Relaxed crystal structures

Nb2AuAl3 (P63/mmc), relaxed in rev-vdW-DF2:
{"group": "P6_3/mmc", "cell": {"a": 5.219, "c": 8.146}, "sites": [["Nb", "4f", "1/3", "2/3", 0.0739], ["Au", "2a", 0, 0, 0], ["Al", "6h", 0.827, 0.654, 0.25]]}

Nb2AuAl3 (P4/mmm), relaxed in rev-vdW-DF2:
{"group": "P4/mmm", "cell": {"a": 2.855, "c": 12.145}, "sites": [["Au", "1a", 0, 0, 0], ["Al", "2h", 0.5, 0.5, 0.1617], ["Nb", "2g", 0, 0, 0.3279], ["Al", "1d", 0.5, 0.5, 0.5]]}

PrAlSi (I41md), relaxed in rev-vdW-DF2:
{"group": "I4_1md", "cell": {"a": 4.237, "c": 14.6}, "sites": [["Pr", "4a", 0, 0, 0], ["Al", "4a", 0, 0, 0.4162], ["Si", "4a", 0, 0, 0.5823]]}

ZrInAl (I41/amd), relaxed in rev-vdW-DF2:
{"group": "I4_1/amd", "origin": 2, "cell": {"a": 4.275, "c": 26.1}, "sites": [["Zr", "8e", 0, 0.25, 0.3008], ["In", "8e", 0, 0.25, 0.791], ["Al", "8e", 0, 0.25, 0.1248]]}

HoAlGe (Cmcm), relaxed in rev-vdW-DF2:
{"group": "Cmcm", "cell": {"a": 4.04, "b": 10.321, "c": 5.716}, "sites": [["Ho", "4c", 0, 0.3109, 0.25], ["Al", "4a", 0, 0, 0], ["Ge", "4c", 0, 0.6081, 0.25]]}

TaAl5 (P6322), relaxed in rev-vdW-DF2:
{"group": "P6_322", "cell": {"a": 4.994, "c": 9.002}, "sites": [["Ta", "2c", "1/3", "2/3", 0.25], ["Al", "2b", 0, 0, 0.25], ["Al", "2d", "1/3", "2/3", 0.75], ["Al", "6g", 0.6627, 0, 0]]}

TaAl5 (P4/nmm), relaxed in rev-vdW-DF2:
{"group": "P4/nmm", "origin": 2, "cell": {"a": 3.868, "c": 12.917}, "sites": [["Ta", "2c", 0.25, 0.25, 0.1661], ["Al", "2a", 0.75, 0.25, 0], ["Al", "2c", 0.25, 0.25, 0.8329], ["Al", "4f", 0.75, 0.25, 0.3296], ["Al", "2c", 0.25, 0.25, 0.5104]]}

TaAl5 (P4/nmm), relaxed in vdW-DF-cx:
{"group": "P4/nmm", "origin": 2, "cell": {"a": 3.865, "c": 12.862}, "sites": [["Ta", "2c", 0.25, 0.25, 0.1663], ["Al", "2a", 0.75, 0.25, 0], ["Al", "2c", 0.25, 0.25, 0.8328], ["Al", "4f", 0.75, 0.25, 0.3299], ["Al", "2c", 0.25, 0.25, 0.5094]]}
